Relaxed surfaces of MnMoO4 (C2/m)

Miller indices refer to the conventional cell with roughly a = 10.5 Å, b = 9.5 Å, c = 7.1 Å, beta = 106.3°. A slab's termination, or an adsorbate's site, needn't be the most stable one. Unless it was free, the lattice is the bulk crystal's, which may come from another functional.

A (110) slab with OH added as an adsorbate (HMn16Mo16O65, net moment 1 μB), relaxed in r2SCAN+U with the first 28 atoms held:
98
Lattice="8.9698 0 0 0.1162 11.1041 0 0 0 26.8992" pbc="T T F"
O 8.18 0.671 6.45
O 2.144 0.77 6.376
O 3.755 6.221 6.448
O 6.683 6.33 6.381
O 0.708 3.334 6.54
O 3.627 3.45 6.521
O 5.247 8.892 6.533
O 8.173 9.002 6.516
O 4.966 0.84 6.668
O 6.827 3.272 6.668
O 0.536 6.386 6.663
O 2.402 8.818 6.702
Mn 5.36 4.754 6.757
Mn 2.025 4.929 6.844
Mn 0.933 10.307 6.758
Mn 6.568 10.481 6.84
Mo 3.482 1.7 7.062
Mo 8.289 2.383 7.087
Mo 8.027 7.254 7.061
Mo 3.871 7.931 7.094
O 3.226 1.763 8.798
O 8.451 2.202 8.822
O 5.541 4.699 8.793
O 7.777 7.321 8.797
O 4.061 7.736 8.825
O 1.087 10.268 8.795
O 1.968 5.294 8.857
O 6.511 10.838 8.854
Mo 5.772 4.469 10.512
Mo 1.336 10.035 10.509
Mo 1.582 5.186 10.56
Mo 6.146 10.735 10.563
O 5.993 8.944 10.827
O 2.797 9.143 10.821
O 4.501 0.419 10.858
Mn 3.064 1.944 10.865
Mn 8.702 2.137 10.878
O 1.442 3.406 10.866
O 7.234 3.598 10.889
O 9.023 5.967 10.884
Mn 7.605 7.511 10.858
Mn 4.266 7.673 10.875
O 4.401 3.533 11.116
O 8.942 9.097 11.132
O 1.344 0.599 11.28
O 5.894 6.129 11.291
O 7.331 0.607 11.372
O 2.868 6.137 11.404
O 2.922 2.205 13.055
O 7.466 7.743 13.054
O 4.447 7.78 13.141
O 5.937 10.382 13.24
O 8.889 2.238 13.259
O 1.376 4.805 13.435
Mn 7.171 0.85 13.55
O 5.758 2.387 13.481
O 1.321 7.946 13.491
O 3.115 10.321 13.538
Mn 1.533 0.685 13.583
O 4.357 4.949 13.57
Mn 6.088 6.219 13.559
Mn 2.745 6.404 13.578
O 8.893 10.504 13.606
Mo 4.238 3.161 13.853
O 7.569 4.743 13.937
Mo 8.77 8.71 13.866
Mo 4.579 9.45 13.895
Mo 0.078 3.843 14.134
O 1.829 0.566 15.602
O 6.977 1.086 15.597
O 3.935 3.041 15.57
O 5.997 6.352 15.582
O 2.51 6.706 15.603
O 8.449 8.571 15.582
O 4.834 9.273 15.614
O 0.476 3.511 15.826
Mo 1.993 0.409 17.341
Mo 6.798 1.141 17.34
Mo 6.413 6.043 17.258
Mo 2.325 6.674 17.345
O 7.936 5.185 17.35
Mn 3.799 3.423 17.584
Mn 8.364 8.991 17.599
Mn 5.025 9.161 17.652
O 5.32 1.969 17.782
Mn 0.45 3.676 17.794
O 2.171 4.887 17.767
O 0.892 7.562 17.836
O 3.558 10.604 17.778
O 5.153 4.982 17.915
O 6.787 10.503 17.879
O 0.695 10.602 17.899
O 2.137 2.111 17.956
O 8.156 2.115 17.965
O 3.731 7.521 17.995
O 6.616 7.727 17.974
O 0.375 3.917 19.557
H 8.763 3.248 19.937

A (110) slab with OH added as an adsorbate (HMn16Mo16O65, net moment 1 μB), relaxed in r2SCAN+U with the first 28 atoms held:
98
Lattice="8.9698 0 0 0.1162 11.1041 0 0 0 26.8992" pbc="T T F"
O 8.18 0.671 6.45
O 2.144 0.77 6.376
O 3.755 6.221 6.448
O 6.683 6.33 6.381
O 0.708 3.334 6.54
O 3.627 3.45 6.521
O 5.247 8.892 6.533
O 8.173 9.002 6.516
O 4.966 0.84 6.668
O 6.827 3.272 6.668
O 0.536 6.386 6.663
O 2.402 8.818 6.702
Mn 5.36 4.754 6.757
Mn 2.025 4.929 6.844
Mn 0.933 10.307 6.758
Mn 6.568 10.481 6.84
Mo 3.482 1.7 7.062
Mo 8.289 2.383 7.087
Mo 8.027 7.254 7.061
Mo 3.871 7.931 7.094
O 3.226 1.763 8.798
O 8.451 2.202 8.822
O 5.541 4.699 8.793
O 7.777 7.321 8.797
O 4.061 7.736 8.825
O 1.087 10.268 8.795
O 1.968 5.294 8.857
O 6.511 10.838 8.854
Mo 5.772 4.469 10.512
Mo 1.335 10.036 10.509
Mo 1.582 5.187 10.56
Mo 6.146 10.736 10.563
O 5.992 8.945 10.828
O 2.795 9.142 10.82
O 4.502 0.419 10.858
Mn 3.064 1.943 10.865
Mn 8.703 2.137 10.88
O 1.443 3.407 10.867
O 7.235 3.599 10.888
O 9.024 5.967 10.884
Mn 7.605 7.511 10.859
Mn 4.265 7.674 10.877
O 4.402 3.532 11.115
O 8.941 9.098 11.132
O 1.345 0.599 11.279
O 5.894 6.129 11.29
O 7.331 0.608 11.371
O 2.868 6.137 11.405
O 2.924 2.203 13.051
O 7.466 7.743 13.051
O 4.446 7.78 13.142
O 5.94 10.382 13.244
O 8.891 2.237 13.26
O 1.38 4.803 13.442
O 5.758 2.387 13.487
O 1.318 7.944 13.494
O 3.117 10.32 13.531
Mn 1.536 0.686 13.585
Mn 7.173 0.851 13.553
O 4.357 4.949 13.567
Mn 6.088 6.218 13.558
Mn 2.746 6.404 13.58
O 8.896 10.505 13.607
Mo 4.236 3.162 13.853
O 7.57 4.745 13.935
Mo 8.767 8.711 13.865
Mo 4.579 9.451 13.896
Mo 0.077 3.843 14.137
O 1.845 0.563 15.602
O 6.988 1.089 15.603
O 3.926 3.046 15.568
O 5.991 6.359 15.578
O 2.516 6.712 15.603
O 8.441 8.571 15.58
O 4.826 9.279 15.617
O 0.47 3.509 15.829
Mo 1.995 0.411 17.343
Mo 6.798 1.145 17.344
O 7.931 5.188 17.344
Mo 6.408 6.047 17.254
Mo 2.325 6.678 17.344
Mn 3.794 3.426 17.583
Mn 8.36 8.994 17.597
Mn 5.023 9.163 17.655
O 5.316 1.97 17.775
Mn 0.44 3.686 17.796
O 2.165 4.891 17.762
O 0.892 7.569 17.831
O 3.554 10.601 17.79
O 5.148 4.986 17.91
O 6.785 10.507 17.883
O 0.688 10.611 17.891
O 2.141 2.11 17.957
O 8.147 2.129 17.972
O 3.729 7.524 18
O 6.613 7.728 17.974
O 0.376 3.946 19.559
H 8.713 3.333 19.953

A (110) slab with O added as an adsorbate (Mn16Mo16O65), relaxed in r2SCAN+U with the first 28 atoms held:
97
Lattice="8.9698 0 0 0.1162 11.1041 0 0 0 26.8992" pbc="T T F"
O 8.18 0.671 6.45
O 2.144 0.77 6.376
O 3.755 6.221 6.448
O 6.683 6.33 6.381
O 0.708 3.334 6.54
O 3.627 3.45 6.521
O 5.247 8.892 6.533
O 8.173 9.002 6.516
O 4.966 0.84 6.668
O 6.827 3.272 6.668
O 0.536 6.386 6.663
O 2.402 8.818 6.702
Mn 5.36 4.754 6.757
Mn 2.025 4.929 6.844
Mn 0.933 10.307 6.758
Mn 6.568 10.481 6.84
Mo 3.482 1.7 7.062
Mo 8.289 2.383 7.087
Mo 8.027 7.254 7.061
Mo 3.871 7.931 7.094
O 3.226 1.763 8.798
O 8.451 2.202 8.822
O 5.541 4.699 8.793
O 7.777 7.321 8.797
O 4.061 7.736 8.825
O 1.087 10.268 8.795
O 1.968 5.294 8.857
O 6.511 10.838 8.854
Mo 5.783 4.475 10.511
Mo 1.355 10.037 10.506
Mo 1.591 5.188 10.564
Mo 6.143 10.755 10.565
O 1.446 3.399 10.834
Mn 7.617 7.522 10.848
O 2.826 9.16 10.806
O 4.503 0.438 10.894
Mn 3.068 1.963 10.86
Mn 8.689 2.11 10.879
O 7.249 3.606 10.873
O 9.031 5.975 10.857
Mn 4.277 7.679 10.872
O 5.995 8.975 10.883
O 4.43 3.528 11.137
O 8.979 9.091 11.161
O 1.352 0.601 11.272
O 5.896 6.145 11.275
O 7.308 0.587 11.421
O 2.888 6.156 11.38
O 7.495 7.739 13.012
O 2.908 2.237 13.05
O 8.869 2.229 13.179
O 4.448 7.785 13.161
O 1.36 4.86 13.253
Mn 6.076 6.252 13.532
O 1.35 7.963 13.546
O 3.126 10.36 13.47
O 5.973 10.353 13.477
Mn 1.527 0.706 13.555
O 5.725 2.356 13.649
O 4.355 4.96 13.573
Mn 2.746 6.404 13.583
O 8.91 10.519 13.633
Mn 7.174 0.855 13.736
O 7.527 4.767 13.734
Mo 8.774 8.718 13.842
Mo 4.202 3.181 13.892
Mo 0.049 3.892 13.946
Mo 4.53 9.447 13.946
O 8.391 8.544 15.543
O 1.889 0.612 15.58
O 3.776 3.131 15.586
O 0.421 3.637 15.634
O 6.107 6.317 15.568
O 2.519 6.605 15.664
O 4.577 9.21 15.678
O 7.173 1.136 15.808
Mo 1.889 0.466 17.322
Mo 6.41 6.043 17.273
Mo 2.273 6.678 17.4
Mo 6.804 1.277 17.542
O 7.94 5.212 17.531
Mn 8.312 8.964 17.529
Mn 3.74 3.481 17.591
O 6.599 10.331 17.647
O 5.263 2.074 17.726
Mn 0.444 3.729 17.664
Mn 4.827 9.133 17.691
O 0.822 7.579 17.823
O 0.507 10.716 17.753
O 2.019 2.176 17.944
O 5.089 5.032 17.885
O 3.388 10.623 17.873
O 2.14 4.94 17.965
O 6.536 7.711 17.987
O 3.625 7.554 18.116
O 8.039 2.353 18.183
O 6.86 11.013 18.939

A (110) slab with O added as an adsorbate (Mn16Mo16O65, net moment 2 μB), relaxed in r2SCAN+U with the first 28 atoms held:
97
Lattice="8.9698 0 0 0.1162 11.1041 0 0 0 26.8992" pbc="T T F"
O 8.18 0.671 6.45
O 2.144 0.77 6.376
O 3.755 6.221 6.448
O 6.683 6.33 6.381
O 0.708 3.334 6.54
O 3.627 3.45 6.521
O 5.247 8.892 6.533
O 8.173 9.002 6.516
O 4.966 0.84 6.668
O 6.827 3.272 6.668
O 0.536 6.386 6.663
O 2.402 8.818 6.702
Mn 5.36 4.754 6.757
Mn 2.025 4.929 6.844
Mn 0.933 10.307 6.758
Mn 6.568 10.481 6.84
Mo 3.482 1.7 7.062
Mo 8.289 2.383 7.087
Mo 8.027 7.254 7.061
Mo 3.871 7.931 7.094
O 3.226 1.763 8.798
O 8.451 2.202 8.822
O 5.541 4.699 8.793
O 7.777 7.321 8.797
O 4.061 7.736 8.825
O 1.087 10.268 8.795
O 1.968 5.294 8.857
O 6.511 10.838 8.854
Mo 5.765 4.48 10.512
Mo 1.342 10.026 10.508
Mo 1.599 5.183 10.565
Mo 6.13 10.739 10.559
O 1.449 3.388 10.81
O 0.065 5.967 10.847
O 4.489 0.421 10.887
Mn 3.061 1.958 10.861
Mn 8.695 2.123 10.87
O 7.219 3.588 10.859
Mn 7.61 7.5 10.864
Mn 4.277 7.692 10.883
O 5.989 8.96 10.872
O 2.811 9.154 10.856
O 4.389 3.551 11.119
O 8.949 9.087 11.124
O 1.356 0.578 11.294
O 5.888 6.15 11.28
O 7.306 0.583 11.397
O 2.901 6.168 11.366
O 2.909 2.203 13.064
O 8.875 2.232 13.136
O 7.477 7.752 13.052
O 1.37 4.846 13.183
O 4.468 7.788 13.254
O 5.941 10.362 13.437
O 5.734 2.385 13.466
Mn 2.738 6.402 13.539
O 1.345 7.958 13.463
Mn 1.55 0.665 13.571
Mn 7.178 0.861 13.57
O 7.535 4.762 13.615
O 4.338 4.95 13.601
Mn 6.074 6.237 13.57
O 8.905 10.508 13.58
Mo 8.79 8.716 13.847
Mo 4.225 3.157 13.87
Mo 0.051 3.898 13.895
O 3.159 10.298 13.912
Mo 4.636 9.397 14.124
O 1.524 0.769 15.603
O 7.006 1.231 15.581
O 3.929 3.014 15.59
O 0.388 3.71 15.598
O 6.276 6.176 15.598
O 2.441 6.584 15.576
O 8.498 8.582 15.565
O 5.017 9.074 15.817
Mo 1.947 0.468 17.277
Mo 6.82 1.168 17.325
Mo 6.494 6.008 17.327
Mo 2.316 6.667 17.322
O 3.587 10.684 17.385
Mn 3.848 3.422 17.611
Mn 0.5 3.636 17.64
Mn 8.352 9.004 17.575
O 7.977 5.125 17.687
O 6.843 10.499 17.734
O 5.359 2.004 17.835
O 0.868 7.531 17.802
Mn 4.945 9.192 17.817
O 2.218 4.928 17.885
O 5.133 5.036 17.908
O 3.714 7.608 17.878
O 6.61 7.727 17.94
O 0.792 10.542 17.937
O 8.208 2.036 18
O 2.138 2.145 17.986
O 4.976 9.55 19.406

A (110) slab with O added as an adsorbate (Mn16Mo16O65, net moment 2 μB), relaxed in r2SCAN+U with the first 28 atoms held:
97
Lattice="8.9698 0 0 0.1162 11.1041 0 0 0 26.8992" pbc="T T F"
O 8.18 0.671 6.45
O 2.144 0.77 6.376
O 3.755 6.221 6.448
O 6.683 6.33 6.381
O 0.708 3.334 6.54
O 3.627 3.45 6.521
O 5.247 8.892 6.533
O 8.173 9.002 6.516
O 4.966 0.84 6.668
O 6.827 3.272 6.668
O 0.536 6.386 6.663
O 2.402 8.818 6.702
Mn 5.36 4.754 6.757
Mn 2.025 4.929 6.844
Mn 0.933 10.307 6.758
Mn 6.568 10.481 6.84
Mo 3.482 1.7 7.062
Mo 8.289 2.383 7.087
Mo 8.027 7.254 7.061
Mo 3.871 7.931 7.094
O 3.226 1.763 8.798
O 8.451 2.202 8.822
O 5.541 4.699 8.793
O 7.777 7.321 8.797
O 4.061 7.736 8.825
O 1.087 10.268 8.795
O 1.968 5.294 8.857
O 6.511 10.838 8.854
Mo 5.761 4.475 10.512
Mo 1.342 10.027 10.509
Mo 1.595 5.18 10.564
Mo 6.132 10.74 10.559
O 1.446 3.385 10.808
O 9.03 5.962 10.842
O 4.493 0.424 10.895
Mn 3.057 1.954 10.861
Mn 8.695 2.121 10.872
O 7.212 3.579 10.863
Mn 7.61 7.499 10.862
Mn 4.274 7.692 10.883
O 5.988 8.963 10.88
O 2.812 9.157 10.854
O 4.379 3.552 11.115
O 8.951 9.085 11.129
O 1.356 0.578 11.293
O 5.888 6.144 11.283
O 7.307 0.577 11.403
O 2.895 6.168 11.366
O 7.486 7.74 13.047
O 2.895 2.207 13.069
O 8.884 2.23 13.145
O 1.356 4.85 13.178
O 4.467 7.778 13.251
O 5.721 2.37 13.445
Mn 2.736 6.398 13.532
O 1.351 7.963 13.473
O 5.977 10.336 13.491
Mn 1.556 0.66 13.59
Mn 7.181 0.862 13.577
O 7.527 4.747 13.639
O 4.331 4.943 13.601
Mn 6.072 6.231 13.552
O 8.916 10.509 13.587
Mo 8.79 8.716 13.845
Mo 4.222 3.15 13.868
Mo 0.051 3.894 13.906
O 3.177 10.304 13.881
Mo 4.637 9.385 14.132
O 1.583 0.715 15.632
O 7.06 1.328 15.567
O 3.938 3.003 15.589
O 0.411 3.717 15.608
O 6.241 6.181 15.585
O 2.384 6.551 15.581
O 8.494 8.578 15.563
O 4.955 9.045 15.829
Mo 1.993 0.438 17.314
Mo 6.869 1.216 17.312
Mo 6.449 6.025 17.313
Mo 2.262 6.648 17.321
O 3.616 10.618 17.46
Mn 3.865 3.385 17.614
Mn 0.491 3.656 17.649
Mn 8.337 9.031 17.565
O 7.941 5.162 17.677
O 6.957 10.563 17.685
O 5.381 2.002 17.84
O 0.824 7.522 17.8
O 2.173 4.926 17.906
O 5.094 5.042 17.89
O 3.674 7.597 17.874
O 6.526 7.758 17.919
Mn 4.86 9.1 17.868
O 2.186 2.121 18
O 8.244 2.084 18.026
O 0.831 10.536 17.981
O 5.085 9.554 19.382

A (110) slab with O2H added as an adsorbate (HMn16Mo16O66, net moment 1 μB), relaxed in r2SCAN+U with the first 28 atoms held:
99
Lattice="8.9698 0 0 0.1162 11.1041 0 0 0 26.8992" pbc="T T F"
O 8.18 0.671 6.45
O 2.144 0.77 6.376
O 3.755 6.221 6.448
O 6.683 6.33 6.381
O 0.708 3.334 6.54
O 3.627 3.45 6.521
O 5.247 8.892 6.533
O 8.173 9.002 6.516
O 4.966 0.84 6.668
O 6.827 3.272 6.668
O 0.536 6.386 6.663
O 2.402 8.818 6.702
Mn 5.36 4.754 6.757
Mn 2.025 4.929 6.844
Mn 0.933 10.307 6.758
Mn 6.568 10.481 6.84
Mo 3.482 1.7 7.062
Mo 8.289 2.383 7.087
Mo 8.027 7.254 7.061
Mo 3.871 7.931 7.094
O 3.226 1.763 8.798
O 8.451 2.202 8.822
O 5.541 4.699 8.793
O 7.777 7.321 8.797
O 4.061 7.736 8.825
O 1.087 10.268 8.795
O 1.968 5.294 8.857
O 6.511 10.838 8.854
Mo 5.772 4.47 10.512
Mo 1.337 10.033 10.509
Mo 1.585 5.186 10.561
Mo 6.144 10.736 10.563
O 5.994 8.944 10.827
O 2.8 9.144 10.826
O 4.499 0.42 10.856
Mn 3.065 1.946 10.864
Mn 8.701 2.136 10.877
O 1.443 3.404 10.863
O 7.233 3.596 10.886
O 9.026 5.967 10.883
Mn 7.606 7.509 10.86
Mn 4.27 7.673 10.874
O 4.399 3.538 11.118
O 8.945 9.093 11.131
O 1.345 0.596 11.281
O 5.896 6.131 11.29
O 7.329 0.607 11.372
O 2.872 6.141 11.4
O 2.924 2.206 13.054
O 7.461 7.748 13.057
O 4.448 7.781 13.145
O 5.926 10.386 13.233
O 8.891 2.233 13.256
O 1.392 4.806 13.416
O 5.756 2.4 13.485
O 1.315 7.941 13.508
Mn 1.527 0.686 13.571
Mn 7.163 0.853 13.553
O 4.36 4.958 13.576
Mn 6.09 6.221 13.57
Mn 2.747 6.408 13.572
O 3.109 10.319 13.572
O 8.886 10.503 13.601
Mo 4.234 3.169 13.854
O 7.577 4.747 13.89
Mo 8.764 8.712 13.873
Mo 4.58 9.449 13.903
Mo 0.084 3.849 14.112
O 1.766 0.586 15.599
O 6.905 1.048 15.59
O 3.924 3.052 15.572
O 6.087 6.307 15.605
O 2.562 6.708 15.606
O 8.437 8.581 15.588
O 4.857 9.258 15.618
O 0.463 3.547 15.809
Mo 1.952 0.444 17.334
Mo 6.749 1.122 17.336
Mo 6.457 6.023 17.295
Mo 2.357 6.715 17.347
O 7.965 5.134 17.468
Mn 3.809 3.435 17.585
Mn 8.353 8.996 17.605
Mn 5.026 9.193 17.658
O 3.541 10.667 17.736
O 5.289 1.982 17.801
Mn 0.465 3.657 17.805
O 2.227 4.951 17.841
O 0.896 7.569 17.821
O 8.126 2.055 17.918
O 2.072 2.17 17.926
O 5.151 5.014 17.936
O 6.755 10.477 17.89
O 0.695 10.592 17.909
O 3.729 7.596 18.026
O 6.636 7.707 17.994
O 0.312 3.927 19.613
H 1.921 4.641 20.216
O 1.514 3.765 20.311

A (110) slab with O2H added as an adsorbate (HMn16Mo16O66, net moment 1 μB), relaxed in r2SCAN+U with the first 28 atoms held:
99
Lattice="8.9698 0 0 0.1162 11.1041 0 0 0 26.8992" pbc="T T F"
O 8.18 0.671 6.45
O 2.144 0.77 6.376
O 3.755 6.221 6.448
O 6.683 6.33 6.381
O 0.708 3.334 6.54
O 3.627 3.45 6.521
O 5.247 8.892 6.533
O 8.173 9.002 6.516
O 4.966 0.84 6.668
O 6.827 3.272 6.668
O 0.536 6.386 6.663
O 2.402 8.818 6.702
Mn 5.36 4.754 6.757
Mn 2.025 4.929 6.844
Mn 0.933 10.307 6.758
Mn 6.568 10.481 6.84
Mo 3.482 1.7 7.062
Mo 8.289 2.383 7.087
Mo 8.027 7.254 7.061
Mo 3.871 7.931 7.094
O 3.226 1.763 8.798
O 8.451 2.202 8.822
O 5.541 4.699 8.793
O 7.777 7.321 8.797
O 4.061 7.736 8.825
O 1.087 10.268 8.795
O 1.968 5.294 8.857
O 6.511 10.838 8.854
Mo 5.773 4.469 10.512
Mo 1.335 10.034 10.509
Mo 1.585 5.186 10.561
Mo 6.143 10.735 10.562
O 5.992 8.943 10.825
O 2.797 9.144 10.829
O 4.498 0.419 10.855
Mn 3.065 1.945 10.865
Mn 8.701 2.134 10.877
O 1.443 3.404 10.863
O 7.234 3.596 10.883
O 9.027 5.968 10.884
Mn 7.606 7.51 10.858
Mn 4.266 7.673 10.874
O 4.401 3.537 11.12
O 8.942 9.095 11.129
O 1.345 0.595 11.284
O 5.896 6.13 11.29
O 7.329 0.606 11.371
O 2.873 6.138 11.401
O 2.927 2.201 13.054
O 4.448 7.778 13.142
O 7.458 7.753 13.057
O 5.922 10.389 13.229
O 8.892 2.232 13.252
O 1.39 4.806 13.417
O 5.763 2.398 13.473
O 1.312 7.938 13.49
Mn 1.53 0.685 13.579
Mn 7.166 0.85 13.552
O 4.357 4.953 13.586
Mn 6.086 6.221 13.556
Mn 2.745 6.407 13.578
O 3.108 10.313 13.597
O 8.887 10.501 13.605
Mo 4.24 3.161 13.853
O 7.572 4.75 13.867
Mo 8.766 8.71 13.871
Mo 4.585 9.444 13.906
Mo 0.076 3.851 14.103
O 1.755 0.602 15.609
O 6.921 1.061 15.592
O 3.942 3.025 15.57
O 6.1 6.313 15.592
O 2.541 6.736 15.606
O 8.45 8.572 15.589
O 4.883 9.242 15.616
O 0.438 3.558 15.805
Mo 1.964 0.434 17.341
Mo 6.779 1.126 17.339
Mo 6.439 6.033 17.287
Mo 2.344 6.687 17.348
O 7.952 5.156 17.516
Mn 3.808 3.419 17.584
Mn 8.368 8.994 17.601
Mn 5.023 9.181 17.657
O 3.56 10.654 17.719
O 5.327 1.993 17.811
Mn 0.461 3.68 17.797
O 2.225 4.9 17.751
O 0.88 7.532 17.835
O 8.171 2.05 17.917
O 5.142 5.013 17.918
O 6.773 10.48 17.883
O 0.715 10.572 17.924
O 2.106 2.141 17.962
O 3.724 7.569 18.016
O 6.624 7.708 18.005
O 0.332 3.821 19.619
H 8.626 5.537 19.923
O 0.542 5.149 20.017

A (110) slab with O2H added as an adsorbate (HMn16Mo16O66, net moment 1 μB), relaxed in r2SCAN+U with the first 28 atoms held:
99
Lattice="8.9698 0 0 0.1162 11.1041 0 0 0 26.8992" pbc="T T F"
O 8.18 0.671 6.45
O 2.144 0.77 6.376
O 3.755 6.221 6.448
O 6.683 6.33 6.381
O 0.708 3.334 6.54
O 3.627 3.45 6.521
O 5.247 8.892 6.533
O 8.173 9.002 6.516
O 4.966 0.84 6.668
O 6.827 3.272 6.668
O 0.536 6.386 6.663
O 2.402 8.818 6.702
Mn 5.36 4.754 6.757
Mn 2.025 4.929 6.844
Mn 0.933 10.307 6.758
Mn 6.568 10.481 6.84
Mo 3.482 1.7 7.062
Mo 8.289 2.383 7.087
Mo 8.027 7.254 7.061
Mo 3.871 7.931 7.094
O 3.226 1.763 8.798
O 8.451 2.202 8.822
O 5.541 4.699 8.793
O 7.777 7.321 8.797
O 4.061 7.736 8.825
O 1.087 10.268 8.795
O 1.968 5.294 8.857
O 6.511 10.838 8.854
Mo 5.773 4.47 10.512
Mo 1.337 10.034 10.509
Mo 1.584 5.187 10.561
Mo 6.145 10.735 10.563
O 5.993 8.944 10.829
O 2.799 9.142 10.822
O 4.5 0.419 10.859
Mn 3.065 1.945 10.865
Mn 8.702 2.135 10.877
O 1.444 3.406 10.863
O 7.235 3.599 10.886
O 9.026 5.968 10.884
Mn 7.607 7.511 10.859
Mn 4.267 7.673 10.876
O 4.403 3.534 11.119
O 8.944 9.096 11.133
O 1.347 0.596 11.28
O 5.895 6.13 11.291
O 7.33 0.604 11.373
O 2.872 6.138 11.402
O 2.921 2.207 13.054
O 7.466 7.746 13.056
O 4.449 7.781 13.147
O 8.887 2.235 13.233
O 5.932 10.385 13.244
O 1.38 4.808 13.425
O 5.756 2.388 13.485
O 1.32 7.943 13.493
O 3.11 10.32 13.549
Mn 1.532 0.687 13.582
Mn 7.169 0.85 13.554
O 4.359 4.953 13.574
Mn 6.088 6.222 13.561
Mn 2.747 6.405 13.578
O 8.893 10.503 13.611
Mo 4.237 3.164 13.853
O 7.566 4.743 13.912
Mo 8.771 8.709 13.87
Mo 4.577 9.451 13.902
Mo 0.075 3.841 14.108
O 1.82 0.587 15.605
O 6.979 1.088 15.604
O 3.931 3.044 15.569
O 6.037 6.347 15.591
O 2.54 6.722 15.605
O 8.452 8.567 15.586
O 4.835 9.276 15.621
O 0.462 3.494 15.795
Mo 1.973 0.438 17.344
Mo 6.77 1.126 17.345
O 7.999 5.184 17.349
Mo 6.46 6.036 17.263
Mo 2.357 6.694 17.347
Mn 3.807 3.435 17.58
Mn 8.372 8.985 17.602
Mn 5.025 9.177 17.659
O 5.292 1.962 17.79
Mn 0.436 3.712 17.772
O 2.226 4.913 17.778
O 0.914 7.568 17.84
O 3.542 10.639 17.777
O 5.199 4.981 17.914
O 6.761 10.482 17.882
O 0.685 10.61 17.891
O 8.11 2.078 18.011
O 2.095 2.151 17.954
O 3.755 7.551 18.006
O 6.644 7.713 17.983
O 0.412 3.967 19.582
H 7.807 3.08 20.036
O 8.056 4.019 20.033

A (110) slab with OH added as an adsorbate (HMn16Mo16O65, net moment 1 μB), relaxed in r2SCAN+U with the first 28 atoms held:
98
Lattice="8.9698 0 0 0.1162 11.1041 0 0 0 26.8992" pbc="T T F"
O 8.18 0.671 6.45
O 2.144 0.77 6.376
O 3.755 6.221 6.448
O 6.683 6.33 6.381
O 0.708 3.334 6.54
O 3.627 3.45 6.521
O 5.247 8.892 6.533
O 8.173 9.002 6.516
O 4.966 0.84 6.668
O 6.827 3.272 6.668
O 0.536 6.386 6.663
O 2.402 8.818 6.702
Mn 5.36 4.754 6.757
Mn 2.025 4.929 6.844
Mn 0.933 10.307 6.758
Mn 6.568 10.481 6.84
Mo 3.482 1.7 7.062
Mo 8.289 2.383 7.087
Mo 8.027 7.254 7.061
Mo 3.871 7.931 7.094
O 3.226 1.763 8.798
O 8.451 2.202 8.822
O 5.541 4.699 8.793
O 7.777 7.321 8.797
O 4.061 7.736 8.825
O 1.087 10.268 8.795
O 1.968 5.294 8.857
O 6.511 10.838 8.854
Mo 5.778 4.464 10.51
Mo 1.349 10.034 10.507
Mo 1.593 5.184 10.564
Mo 6.129 10.74 10.56
O 1.46 3.395 10.846
O 5.988 8.955 10.846
O 2.806 9.134 10.813
O 4.482 0.418 10.872
Mn 3.074 1.962 10.882
Mn 8.707 2.114 10.863
O 7.245 3.591 10.858
O 0.062 5.967 10.863
Mn 7.612 7.51 10.855
Mn 4.273 7.666 10.87
O 4.427 3.511 11.12
O 8.955 9.097 11.13
O 1.368 0.598 11.278
O 5.883 6.134 11.283
O 7.293 0.61 11.395
O 2.886 6.145 11.392
O 7.464 7.758 13.03
O 8.853 2.222 13.135
O 2.89 2.266 13.175
O 4.444 7.775 13.168
O 1.34 4.854 13.294
O 5.931 10.38 13.318
Mn 6.057 6.25 13.535
O 1.315 7.959 13.541
O 3.106 10.332 13.495
Mn 1.51 0.69 13.576
Mn 7.143 0.868 13.578
O 7.485 4.742 13.616
O 4.326 4.942 13.63
Mn 2.716 6.412 13.575
O 8.897 10.514 13.574
O 5.644 2.371 13.872
Mo 8.969 3.882 13.919
Mo 8.752 8.73 13.858
Mo 4.547 9.453 13.918
Mo 4.128 3.209 14.087
O 1.869 0.528 15.59
O 7.257 0.96 15.63
O 0.262 3.616 15.624
O 6.263 6.241 15.567
O 2.54 6.63 15.619
O 8.383 8.615 15.564
O 4.727 9.269 15.647
O 3.645 3.272 15.786
Mo 1.931 0.402 17.336
Mo 6.793 1.085 17.318
Mo 6.45 5.994 17.289
Mo 2.303 6.658 17.359
O 5.258 1.93 17.454
Mn 8.3 8.975 17.581
Mn 0.429 3.61 17.669
O 7.931 5.12 17.656
Mn 4.961 9.165 17.689
Mn 3.775 3.368 17.758
O 5.089 4.985 17.815
O 0.838 7.543 17.779
O 0.603 10.613 17.836
O 2.008 2.134 17.904
O 2.146 4.908 17.866
O 6.695 10.457 17.901
O 3.47 10.607 17.852
O 3.669 7.551 18.039
O 6.567 7.688 17.972
O 8.016 2.084 18.111
O 3.89 3.264 19.529
H 4.598 3.853 19.816
